Relaxed crystal structures

ZnInPSe (R3m), relaxed in r2SCAN+rVV10:
{"group": "R3m", "cell": {"a": 4.094, "c": 19.94}, "sites": [["Zn", "3a", 0, 0, 0], ["In", "3a", 0, 0, 0.4918], ["P", "3a", 0, 0, 0.1169], ["Se", "3a", 0, 0, 0.6248]]}

ZnInAsS (R3m), relaxed in r2SCAN+rVV10:
{"group": "R3m", "cell": {"a": 4.094, "c": 19.818}, "sites": [["Zn", "3a", 0, 0, 0], ["In", "3a", 0, 0, 0.5033], ["As", "3a", 0, 0, 0.1219], ["S", "3a", 0, 0, 0.6312]]}

ZnInSbSe (R3m), relaxed in r2SCAN+rVV10:
{"group": "R3m", "cell": {"a": 4.359, "c": 21.041}, "sites": [["Zn", "3a", 0, 0, 0], ["In", "3a", 0, 0, 0.5072], ["Sb", "3a", 0, 0, 0.1236], ["Se", "3a", 0, 0, 0.633]]}
